Relaxed point defects in As8S9 (P2/c)

Each is one defect in a periodic cell, named by the atoms that it adds and removes. Nearby atoms may have rearranged, and its site needn't be the most stable one. Unless it was free, the lattice is the bulk crystal's, which may come from another functional.

One interstitial S atom (As32S37, charge -2), loosely relaxed in r2SCAN+rVV10:
69
Lattice="7.829 0 8.9054 1.9837 9.7436 -8.9626 -1.9837 9.7436 8.9626" pbc="T T T"
S 1.624 10.556 -6.632
As 1.473 11.968 -4.88
S 2.565 6.596 -3.327
As 4.389 10.144 -2.783
S 0.518 8.998 -2.321
S 0.496 4.307 -2.198
As 6.748 10.059 -1.819
As 1.998 5.738 -1.332
S 3.269 11.405 -1.337
As 1.929 15.371 -1.236
As 0.288 17.28 -0.555
As 0.376 7.625 -0.548
S 3.885 8.134 -0.191
As 4.721 12.74 -0.049
S 6.36 11.158 0.075
As 5.323 6.555 0.484
S 1.414 12.672 1.021
S 1.577 3.226 1.248
S 6.729 7.931 1.556
As 3.257 9.445 1.596
S -0.395 15.231 2.029
S 4.257 12.156 2.063
S 4.39 5.396 2.19
S 4.498 15.333 2.209
As 5.509 9.366 2.826
S 2.033 7.989 2.899
As 1.026 13.75 2.945
S 2.102 17.906 2.97
As 1.006 4.127 3.215
S 7.337 12.798 3.343
As 3.395 6.519 3.902
As -0.683 12.075 3.94
As 3.553 16.462 3.911
S 2.828 1.683 4.373
S 2.627 11.239 4.359
S 5.081 17.989 4.544
S 4.904 8.058 4.615
As 4.422 3.278 4.916
As 8.477 7.531 4.884
As 4.178 12.808 4.913
As 6.874 15.363 5.679
S 5.876 1.704 5.797
As 6.834 5.706 5.75
S 0.613 6.479 5.77
S 5.582 11.342 5.936
As 2.115 10 6.15
S 3.7 4.374 6.602
S -1.467 8.896 6.635
S 3.236 13.993 6.624
S 8.291 13.96 6.71
As 4.396 10.001 7.288
S 0.938 11.411 7.448
S 6.232 16.34 7.589
S 6.295 6.664 7.716
As 2.345 12.897 8.379
S 1.77 8.221 8.85
S 3.897 11.383 9.019
As 7.24 11.893 9.344
As 3.379 6.75 9.449
As 7.525 2.205 9.472
As 5.81 13.883 10.142
As 5.848 3.986 10.323
S 4.747 8.249 10.422
As 1.273 9.564 10.613
S 7.282 5.484 11.199
S 7.139 10.576 11.177
As 3.545 9.605 11.763
S 5.267 13.098 12.154
As 6.583 7.436 13.852

One interstitial S atom (As32S37), loosely relaxed in r2SCAN+rVV10:
69
Lattice="7.829 0 8.9054 1.9837 9.7436 -8.9626 -1.9837 9.7436 8.9626" pbc="T T T"
S 1.926 10.339 -5.814
As 1.296 12.241 -4.674
S 2.598 6.669 -3.305
As 4.298 10.071 -2.924
S 0.634 4.273 -2.289
S 3.044 11.447 -1.667
As 6.501 10.114 -1.626
As 2.035 5.747 -1.342
As 1.896 15.437 -1.194
As 4.368 12.964 -0.662
As 0.342 7.57 -0.557
As 0.33 17.389 -0.475
S 3.787 8.22 -0.144
S 5.913 11.479 0.074
As 5.185 6.555 0.497
S 1.483 2.932 1.287
S 1.591 12.85 1.255
S 8.716 10.356 1.363
S 6.653 7.892 1.535
As 3.326 9.533 1.637
S 4.173 5.413 2.156
S -0.44 5.554 2.204
S -0.451 15.248 2.176
S 4.596 15.166 2.292
As 5.578 9.36 2.841
S 2.037 8.179 2.894
S 2.201 17.742 2.934
S 7.286 12.85 3.142
As 0.97 4.097 3.161
As 0.982 13.836 3.174
As 3.336 6.619 3.876
As -0.689 12.01 3.999
As 3.624 16.335 3.956
S 2.891 1.652 4.302
S 2.809 11.309 4.335
S 4.941 8.059 4.574
S 5.093 17.937 4.595
As 8.483 7.507 4.849
As 4.405 3.181 4.989
As 4.334 12.836 5.003
As 6.919 5.623 5.7
S 0.54 6.465 5.752
As 6.8 15.465 5.819
S 5.764 1.714 6.028
S 5.738 11.365 5.98
As 2.308 9.972 6.085
S 3.376 4.36 6.62
S 8.258 8.941 6.57
S -1.431 8.965 6.679
S 3.374 13.999 6.684
S 8.19 14.038 6.854
As 4.555 9.979 7.298
S 1.097 11.332 7.4
S 6.316 6.518 7.67
S 6.223 16.51 7.72
As 2.467 12.814 8.384
S 1.914 8.088 8.84
S 4.031 11.318 9.041
As 7.44 2.453 9.097
As 7.521 11.92 9.424
As 3.473 6.594 9.513
As 5.89 4.171 10.192
As 5.902 13.83 10.152
S 4.831 8.098 10.492
As 1.368 9.411 10.585
S 7.319 10.56 11.199
As 3.625 9.489 11.78
S 5.265 12.965 12.12
As 6.521 7.482 13.898

One interstitial S atom (As32S37, charge +2), loosely relaxed in r2SCAN+rVV10:
69
Lattice="7.829 0 8.9054 1.9837 9.7436 -8.9626 -1.9837 9.7436 8.9626" pbc="T T T"
S 1.671 10.663 -6.842
As 1.489 12.04 -5.072
S 2.652 6.929 -3.38
As 4.278 10.077 -2.961
S 0.702 4.345 -2.752
S 0.694 13.973 -2.095
As 6.492 9.965 -1.684
S 3.065 11.338 -1.557
As 2.15 5.785 -1.539
As 2.108 15.546 -1.329
As 0.332 7.319 -0.545
As 4.406 12.761 -0.463
As 0.404 17.348 -0.533
S 3.927 8.032 -0.152
S 5.97 11.23 0.12
As 5.443 6.518 0.557
S 1.514 3.418 0.98
S 6.83 7.971 1.582
As 3.405 9.385 1.592
S 1.542 13.006 1.592
S 1.086 14.976 1.731
S 4.457 15.31 1.978
S 4.478 5.364 2.246
S -0.411 10.454 2.26
As 5.626 9.368 2.848
S 2.118 18.004 2.793
S 2.154 8.044 2.892
S -0.605 14.854 2.897
As 0.959 4.264 2.99
S 7.318 12.847 3.215
As 3.422 16.376 3.676
As 3.464 6.514 3.907
S 2.997 11.376 4.196
S 2.872 1.745 4.336
S 4.978 17.765 4.543
S 5.024 8.045 4.634
As 0.283 13.353 4.649
As 8.577 7.986 4.938
As 4.504 12.934 4.889
As 4.36 3.223 5.171
As 6.926 6.022 5.272
S 0.584 6.639 5.618
As 2.387 10.092 5.934
As 6.927 15.255 5.886
S 5.828 11.474 6.005
S 5.73 1.684 6.091
S 3.471 14.158 6.503
S 3.346 4.286 6.864
S 8.246 9.004 6.891
S 1.089 11.579 7.074
As 4.556 10.142 7.28
S 6.389 6.265 7.417
S 6.363 16.24 7.824
As 2.438 13.058 8.172
S 1.902 8.387 8.755
S 3.903 11.527 8.958
As 7.478 2.326 9.287
As 3.435 6.821 9.32
As 7.555 11.994 9.525
As 5.755 4.063 10.2
S 4.819 8.195 10.427
As 5.784 13.63 10.368
As 1.428 9.659 10.571
S 7.165 5.577 11.084
As 3.628 9.433 11.868
S 4.934 12.576 12.109
As 6.606 11.375 13.038
As 6.413 7.421 13.855
S 6.232 8.917 15.53

One interstitial S atom (As32S37, charge -1, atomic moments summing to 0.7 μB), relaxed in r2SCAN+rVV10:
69
Lattice="7.829 0 8.9054 1.9837 9.7436 -8.9626 -1.9837 9.7436 8.9626" pbc="T T T"
S 1.68 10.569 -6.639
As 1.467 11.983 -4.896
S 2.548 6.523 -3.343
As 4.423 10.028 -2.84
S 0.556 8.961 -2.311
As 6.776 9.944 -1.856
S 3.264 11.247 -1.369
As 1.973 5.687 -1.338
As 1.904 15.4 -1.214
As 0.395 7.6 -0.53
As 0.248 17.301 -0.536
As 4.757 12.527 -0.189
S 3.856 8.057 -0.132
S 6.393 11.007 0.059
As 5.31 6.487 0.563
S 1.379 12.641 0.986
S 1.604 3.279 1.27
S 6.709 7.898 1.607
As 3.237 9.38 1.615
S 4.275 12.311 1.92
S -0.39 15.237 2.007
S 4.494 15.39 2.227
S 4.381 5.342 2.278
As 5.506 9.373 2.827
S 2.053 7.958 2.938
As 1.019 13.738 2.913
S 2.109 17.967 2.961
As 0.982 4.177 3.223
S 7.325 12.77 3.311
As -0.718 12.097 3.937
As 3.556 16.529 3.913
As 3.438 6.516 3.972
S 2.685 11.299 4.309
S 2.859 1.694 4.404
S 5.113 18.045 4.511
S 4.934 8.092 4.621
As 8.484 7.505 4.884
As 4.242 12.843 4.925
As 4.396 3.244 5.067
As 6.887 15.389 5.666
As 6.821 5.71 5.775
S 0.605 6.534 5.803
S 5.882 1.727 5.869
S 5.617 11.361 5.942
As 2.143 10.04 6.087
S 3.296 14.044 6.599
S 8.277 4.275 6.718
S 8.296 13.98 6.7
S 3.585 4.312 6.804
As 4.402 10.025 7.273
S 0.96 11.46 7.366
S 6.211 16.344 7.578
S 6.297 6.675 7.737
As 2.361 12.932 8.326
S 1.757 8.251 8.826
S 3.885 11.406 8.995
As 7.192 11.885 9.35
As 7.581 2.226 9.474
As 3.365 6.788 9.454
As 5.794 13.908 10.14
As 5.842 3.973 10.301
S 4.75 8.289 10.384
As 1.264 9.609 10.566
S 7.238 5.489 11.192
S 7.075 10.582 11.192
As 3.544 9.648 11.713
S 5.242 13.144 12.164
As 6.583 7.486 13.863
S 6.335 8.927 15.565

One interstitial S atom (As32S37, charge +1, atomic moments summing to 0.6 μB), loosely relaxed in r2SCAN+rVV10:
69
Lattice="7.829 0 8.9054 1.9837 9.7436 -8.9626 -1.9837 9.7436 8.9626" pbc="T T T"
S 1.911 10.357 -5.751
As 1.317 12.349 -4.652
S 2.591 6.583 -3.287
As 4.31 10.055 -2.925
S 0.583 4.246 -2.21
As 6.517 10.062 -1.639
S 3.062 11.415 -1.646
As 2.012 5.737 -1.301
As 1.897 15.405 -1.244
As 0.345 7.597 -0.562
As 4.392 12.925 -0.633
As 0.32 17.343 -0.501
S 3.782 8.179 -0.143
S 5.931 11.419 0.073
As 5.21 6.543 0.5
S 1.579 12.84 1.211
S 1.501 2.978 1.302
S 8.842 10.342 1.394
S 6.649 7.935 1.527
As 3.304 9.493 1.638
S -0.444 15.251 2.148
S 4.234 5.416 2.196
S -0.454 5.577 2.19
S 4.57 15.172 2.267
As 5.561 9.393 2.836
S 2.042 8.147 2.924
S 2.177 17.742 2.915
S 7.305 12.875 3.143
As 1 13.839 3.134
As 0.997 4.177 3.163
As 3.394 6.634 3.909
As 3.603 16.333 3.944
As -0.66 12.026 4.008
S 2.898 1.649 4.303
S 2.794 11.305 4.332
S 4.981 8.091 4.586
S 5.07 17.934 4.582
As 8.497 7.462 4.858
As 4.418 3.171 5.017
As 4.32 12.832 4.991
As 6.892 5.609 5.737
S 0.529 6.467 5.713
As 6.791 15.477 5.767
S 5.776 1.678 6.03
S 5.737 11.373 5.966
As 2.295 9.966 6.083
S 8.281 8.931 6.544
S 3.389 4.342 6.657
S -1.433 8.951 6.681
S 3.383 14 6.681
S 8.177 14.019 6.789
As 4.549 9.989 7.284
S 1.105 11.343 7.403
S 6.3 6.56 7.682
S 6.214 16.462 7.69
As 2.482 12.821 8.386
S 1.873 8.095 8.82
S 4.034 11.318 9.038
As 7.445 2.532 9.144
As 7.495 11.904 9.423
As 3.436 6.614 9.495
As 5.841 4.227 10.187
As 5.891 13.825 10.165
S 4.802 8.11 10.471
As 1.335 9.42 10.564
S 7.316 10.565 11.215
As 3.59 9.491 11.762
S 5.284 12.984 12.153
As 6.508 7.505 13.873
